Relaxed structures from a DFT study of Ta(NMe2)5 adsorbed on bare bixbyite Y2O3(111)

They can include metastable forms and reference structures, such as a clean host or a free molecule. Learned potentials proposed many of the starting structures, and made any amorphous part.

A slab (C10H30N5O72TaY48), relaxed in r2SCAN+rVV10 with the first 40 atoms held:
166
Lattice="14.9658 0 0 -7.4829 12.9608 0 0 0 32" pbc="T T F"
O -0.028 6.558 5
O -1.793 9.699 5
O 1.81 9.658 5.001
O 3.585 6.307 5.317
O -3.818 6.697 5.316
O 0.222 12.912 5.317
O 9.199 3.11 5.449
O 7.665 6.412 5.45
O 10.955 0.029 5.457
O 5.573 3.434 5.451
O 2.027 3.454 5.459
O 9.457 9.473 5.458
Y 7.277 2.026 5.811
Y 9.565 5.29 5.811
Y 5.596 5.64 5.811
Y -0.003 8.639 5.75
Y -1.866 5.791 5.893
Y 3.393 8.45 5.894
Y -1.538 11.675 5.894
Y 11.103 2.109 6.04
Y 3.754 2.286 6.041
Y 1.62 5.535 6.039
Y 7.582 8.562 6.041
Y -3.504 8.785 6.039
Y 1.873 11.597 6.039
Y 0.318 2.337 6.259
Y -5.621 11.512 6.259
Y 5.294 12.068 6.259
O 1.976 0.774 6.368
O 13.301 1.325 6.368
O 7.161 10.857 6.368
O 5.379 0.816 6.641
O 11.563 4.25 6.64
O 5.496 7.889 6.642
O -0.355 4.382 6.806
O 3.86 10.463 6.805
O -3.515 11.072 6.805
O -1.696 7.598 7.076
O 1.743 7.694 7.076
O -0.058 10.624 7.076
O 7.554 2.287 7.971
O 5.682 5.276 7.98
O 9.214 5.399 7.975
O 10.999 1.901 8.21
O 3.623 2.488 8.213
O 7.816 8.578 8.215
O 0.292 2.112 8.439
O 2.011 5.135 8.36
O -4.044 8.653 8.353
O -5.811 11.647 8.444
O 2.047 12.136 8.363
O 5.5 12.149 8.445
Y 2.137 0.88 8.833
Y 5.575 1.339 8.803
Y 13.136 1.413 8.828
Y 11.018 4.16 8.806
Y 5.845 7.445 8.82
Y 7.165 10.663 8.829
Y 0.008 4.333 9.021
Y 7.483 4.317 9.012
Y -3.742 10.793 9.012
Y 3.722 10.777 9.03
Y 9.108 1.182 9.209
Y 3.948 4.491 9.221
Y 1.846 7.258 9.22
Y 9.393 7.298 9.211
Y -2.124 7.755 9.201
Y 0.307 10.926 9.2
O -0.28 6.529 9.615
O 1.973 9.467 9.6
O -1.697 9.941 9.585
O -2.008 3.508 9.679
O 5.445 9.451 9.72
O -3.441 12.94 9.677
O 7.141 0.079 9.809
O 11.341 6.152 9.817
O 3.968 6.746 9.845
O 5.755 3.23 10.044
O 7.431 6.358 10.035
O 9.285 3.362 10.053
O 13.205 0.939 10.953
O 1.69 1.039 10.961
O 7.517 10.957 10.97
O 0.362 4.254 11.233
O -3.975 10.52 11.229
O 3.647 11.037 11.296
O 9.477 0.731 11.368
O 3.391 4.369 11.388
O 9.588 7.818 11.392
O 1.703 7.393 11.606
O 0.296 10.748 11.561
O -1.966 7.855 11.669
Y -0.284 6.303 11.806
Y -1.863 10.077 11.767
Y 2.116 9.567 11.877
Y 7.38 0.073 11.977
Y -1.623 3.102 11.989
Y 11.229 6.352 11.986
Y 5.636 10.02 11.998
Y -3.978 12.804 11.988
Y 11.554 0.177 12.136
Y 3.791 6.427 12.078
Y 9.025 9.917 12.134
Y 1.864 2.848 12.161
Y 9.374 2.992 12.216
Y 5.405 3.324 12.201
Y 7.71 6.6 12.191
Y 0.01 0.011 12.254
O 5.781 5.504 12.467
O 7.309 2.219 12.578
O -2.014 5.183 12.567
O 9.403 5.197 12.579
O -1.969 12.114 12.577
O 3.822 1.92 12.698
O 11.379 2.31 12.725
O 7.246 8.675 12.71
O 0.018 2.072 13.033
O -5.701 11.89 13.027
O 5.686 11.948 13.001
O 4.056 8.563 13.092
H 1.613 11.67 13.382
H -0.052 9.13 13.593
H 1.062 5.252 13.822
H 0.921 7.037 13.99
H 3.158 4.184 14.249
H 5.939 6.414 14.313
C 2.02 11.226 14.316
C 1.407 6.146 14.395
N 2.848 6.294 14.359
N 1.84 9.78 14.38
H 3.088 11.456 14.36
C 0.431 9.434 14.547
C 3.397 5.054 14.898
H 6.35 9.576 14.867
H -0.164 10.271 14.935
H 4.48 5.096 14.984
Ta 3.563 8.454 15.041
H 6.142 11.307 15.137
H 1.518 11.752 15.141
H 0.309 8.59 15.225
C 6.19 6.723 15.327
H 7.129 7.305 15.299
H 1.011 5.996 15.41
C 5.919 10.317 15.544
N 4.479 10.142 15.684
H 2.989 4.789 15.882
H 6.399 5.812 15.911
N 5.129 7.497 15.925
H 4.231 12.136 16.332
H 6.416 10.222 16.519
C 3.996 11.108 16.648
N 2.365 8.179 16.694
H 1.254 9.974 16.787
H 2.924 11.034 16.798
H 3.255 6.323 17.151
C 5.478 7.763 17.312
H 6.49 8.179 17.39
C 1.424 9.062 17.352
H 1.523 6.417 17.53
C 2.469 6.979 17.511
H 0.448 8.575 17.512
H 4.482 10.959 17.624
H 4.779 8.462 17.769
H 5.471 6.833 17.897
H 1.797 9.347 18.347
H 2.696 7.241 18.555

A slab (C10H30N5O72TaY48), relaxed in r2SCAN+rVV10 with the first 40 atoms held:
166
Lattice="14.9658 0 0 -7.4829 12.9608 0 0 0 32" pbc="T T F"
O -0.028 6.558 5
O -1.793 9.699 5
O 1.81 9.658 5.001
O 3.585 6.307 5.317
O -3.818 6.697 5.316
O 0.222 12.912 5.317
O 9.199 3.11 5.449
O 7.665 6.412 5.45
O 10.955 0.029 5.457
O 5.573 3.434 5.451
O 2.027 3.454 5.459
O 9.457 9.473 5.458
Y 7.277 2.026 5.811
Y 9.565 5.29 5.811
Y 5.596 5.64 5.811
Y -0.003 8.639 5.75
Y -1.866 5.791 5.893
Y 3.393 8.45 5.894
Y -1.538 11.675 5.894
Y 11.103 2.109 6.04
Y 3.754 2.286 6.041
Y 1.62 5.535 6.039
Y 7.582 8.562 6.041
Y -3.504 8.785 6.039
Y 1.873 11.597 6.039
Y 0.318 2.337 6.259
Y -5.621 11.512 6.259
Y 5.294 12.068 6.259
O 1.976 0.774 6.368
O 13.301 1.325 6.368
O 7.161 10.857 6.368
O 5.379 0.816 6.641
O 11.563 4.25 6.64
O 5.496 7.889 6.642
O -0.355 4.382 6.806
O 3.86 10.463 6.805
O -3.515 11.072 6.805
O -1.696 7.598 7.076
O 1.743 7.694 7.076
O -0.058 10.624 7.076
O 7.555 2.283 7.975
O 5.682 5.272 7.977
O 9.209 5.399 7.977
O 10.999 1.897 8.213
O 3.624 2.485 8.214
O 7.82 8.573 8.212
O 0.29 2.112 8.441
O 2.007 5.133 8.362
O -4.051 8.656 8.356
O -5.805 11.652 8.439
O 2.035 12.131 8.361
O 5.501 12.154 8.441
Y 2.135 0.878 8.836
Y 5.577 1.339 8.807
Y 13.135 1.408 8.836
Y 11.015 4.157 8.807
Y 5.852 7.45 8.806
Y 7.167 10.67 8.824
Y 0.002 4.326 9.017
Y 7.482 4.315 9.012
Y -3.744 10.801 9.014
Y 3.722 10.78 9.026
Y 9.11 1.177 9.218
Y 3.946 4.483 9.221
Y 1.833 7.249 9.215
Y 9.385 7.297 9.217
Y -2.14 7.762 9.198
Y 0.31 10.92 9.213
O -0.29 6.533 9.591
O 1.967 9.447 9.632
O -1.696 9.949 9.59
O -2.011 3.506 9.684
O 5.451 9.457 9.675
O -3.442 12.947 9.683
O 7.141 0.073 9.816
O 11.335 6.149 9.813
O 3.971 6.741 9.824
O 5.757 3.236 10.055
O 9.284 3.363 10.056
O 7.41 6.351 10.053
O 13.22 0.938 10.967
O 1.691 1.04 10.967
O 7.533 10.976 10.955
O 0.351 4.258 11.235
O -3.978 10.534 11.23
O 3.637 11.118 11.232
O 9.468 0.746 11.385
O 3.407 4.383 11.388
O 9.584 7.818 11.389
O -1.995 7.861 11.649
O 0.286 10.755 11.618
O 1.67 7.324 11.664
Y -0.316 6.31 11.772
Y -1.87 10.084 11.769
Y 2.162 9.551 11.886
Y 7.377 0.074 11.984
Y -1.624 3.101 11.996
Y 11.211 6.349 11.982
Y 3.844 6.528 12.004
Y 5.605 9.992 11.958
Y -3.985 12.814 11.999
Y 11.56 0.173 12.137
Y 1.864 2.853 12.143
Y 9.016 9.921 12.128
Y 9.369 2.99 12.22
Y 5.398 3.349 12.216
Y 7.692 6.603 12.212
Y 14.965 -0.001 12.283
O 7.299 2.226 12.591
O -2.03 5.182 12.582
O 9.392 5.2 12.592
O 5.769 5.529 12.606
O 4.014 8.607 12.625
O -1.983 12.125 12.588
O 3.813 1.944 12.732
O 11.378 2.317 12.73
O 7.259 8.678 12.713
O 0.026 2.079 13.046
O -5.7 11.891 13.043
O 5.673 11.922 13.051
H 2.098 11.831 13.528
H 0.009 8.25 13.717
H 3.574 10.959 14.063
H 3.864 5.265 14.225
H 2.198 5.975 14.166
H -0.554 6.6 14.217
H -0.087 11.096 14.181
C 2.559 11.24 14.352
C -0.285 7.618 14.56
N 1.728 10.075 14.645
H 5.433 8.38 14.676
C 3.025 5.671 14.819
H 5.858 10.1 14.776
H -1.242 8.008 14.953
C 0.414 10.607 15.031
H 2.63 11.93 15.205
H 2.67 4.827 15.429
C 5.547 9.219 15.355
H -0.249 9.831 15.399
N 3.477 6.779 15.634
N 0.75 7.56 15.552
H 5.478 6.09 15.665
H 0.511 11.362 15.825
Ta 2.542 8.551 15.892
H 0.289 5.531 15.974
H 6.362 9.011 16.064
N 4.309 9.503 16.068
H 4.818 11.547 16.194
C 4.674 6.37 16.359
C 0.417 6.491 16.491
C 4.495 10.725 16.843
H 4.458 5.497 16.99
H -0.53 6.702 17.008
H 5.035 7.173 16.996
H 1.197 6.373 17.244
H 3.576 11.016 17.354
H 0.066 9.181 17.523
H 5.283 10.585 17.595
N 2.131 8.867 17.8
C 0.8 9.13 18.324
H 4.089 8.583 18.513
C 3.082 8.738 18.891
H 0.784 10.082 18.87
H 0.493 8.343 19.026
H 2.816 7.89 19.536
H 3.082 9.64 19.517
